Relaxed surfaces of ZrNb2C3 (Immm)

Miller indices refer to the conventional cell with roughly a = 3.2 Å, b = 4.6 Å, c = 9.7 Å. A slab's termination, or an adsorbate's site, needn't be the most stable one. Unless it was free, the lattice is the bulk crystal's, which may come from another functional.

A (010) slab (12 C, 8 Nb and 4 Zr atoms), relaxed in RPBE:
24
Lattice="3.2324 0 0 0 9.7004 0 0 0 21.8659" pbc="T T F"
Zr 0 0 7.514
C 1.616 1.69 7.491
C 1.616 4.85 7.486
C 1.616 8.011 7.491
Nb 0 3.26 7.687
Nb 0 6.441 7.687
C 0 0 9.702
Nb 1.616 1.581 9.821
C 0 3.199 9.761
C 0 6.501 9.761
Nb 1.616 8.12 9.821
Zr 1.616 4.85 9.861
Zr 0 0 12.004
Nb 0 3.269 12.045
Nb 0 6.431 12.045
C 1.616 1.651 12.105
C 1.616 8.049 12.105
C 1.616 4.85 12.164
Nb 1.616 1.591 14.179
Nb 1.616 8.11 14.179
C 0 0 14.379
C 0 3.16 14.375
Zr 1.616 4.85 14.352
C 0 6.54 14.375

A (010) slab with CO added as an adsorbate (25 C, 16 Nb, 1 O and 8 Zr atoms), relaxed in RPBE with the first 24 atoms held:
50
Lattice="6.4648 0 0 0 9.7004 0 0 0 21.8659" pbc="T T F"
C 1.616 1.69 6.241
C 4.849 1.69 6.241
C 1.616 4.85 6.236
C 4.849 4.85 6.236
C 1.616 8.011 6.241
C 4.849 8.011 6.241
Zr 0 0 6.264
Zr 3.232 0 6.264
Nb 0 3.26 6.437
Nb 3.232 3.26 6.437
Nb 0 6.441 6.437
Nb 3.232 6.441 6.437
C 0 0 8.452
C 3.232 0 8.452
C 0 3.199 8.511
C 3.232 3.199 8.511
C 0 6.501 8.511
C 3.232 6.501 8.511
Nb 1.616 1.581 8.571
Nb 4.849 1.581 8.571
Zr 1.616 4.85 8.611
Zr 4.849 4.85 8.611
Nb 1.616 8.12 8.571
Nb 4.849 8.12 8.571
C 4.849 1.645 10.849
Nb 0.007 3.269 10.785
Nb 3.226 3.269 10.784
Nb 0.023 6.448 10.807
Nb 3.209 6.448 10.808
C 1.616 8.046 10.798
Zr 0.013 9.678 10.763
Zr 3.219 9.678 10.763
C 1.616 1.647 10.853
C 4.849 4.848 10.907
C 1.616 4.851 10.916
C 4.849 8.046 10.856
Nb 1.616 1.607 12.923
Nb 4.848 1.577 12.918
Nb 4.849 8.103 12.93
Nb 1.616 8.12 13.008
C 3.246 0.011 13.131
C 6.451 0.01 13.131
C 0.004 3.158 13.121
C 3.228 3.159 13.121
Zr 1.616 4.843 13.104
Zr 4.849 4.84 13.091
C 3.248 6.524 13.119
C 6.449 6.524 13.119
C 1.624 8.117 15.258
O 1.631 8.092 16.41
